Relaxed structures: Mn2CoAl2B2

In Mn2CoAl2B2, every Co atom was replaced by Fe, Ni or Ir. Each began in the structure of Mn2CoAl2B2, and the atoms and the lattice relaxed within its symmetry.

Mn2CoAl2B2 (Cmmm), spin-polarized, relaxed in PBEsol (GPAW):
{"group": "Cmmm", "cell": {"a": 2.857, "b": 16.69, "c": 2.825}, "sites": [["Al", "4j", 0, 0.4171, 0.5], ["B", "4j", 0, 0.2799, 0.5], ["Co", "2a", 0, 0, 0], ["Mn", "4i", 0, 0.1815, 0]]}

Mn2IrAl2B2 (Cmmm), held on the lattice of Mn2CoAl2B2, spin-polarized, relaxed in PBEsol (GPAW):
{"group": "Cmmm", "cell": {"a": 2.858, "b": 16.688, "c": 2.825}, "sites": [["Al", "4j", 0, 0.4103, 0.5], ["B", "4j", 0, 0.2789, 0.5], ["Ir", "2a", 0, 0, 0], ["Mn", "4i", 0, 0.1823, 0]]}
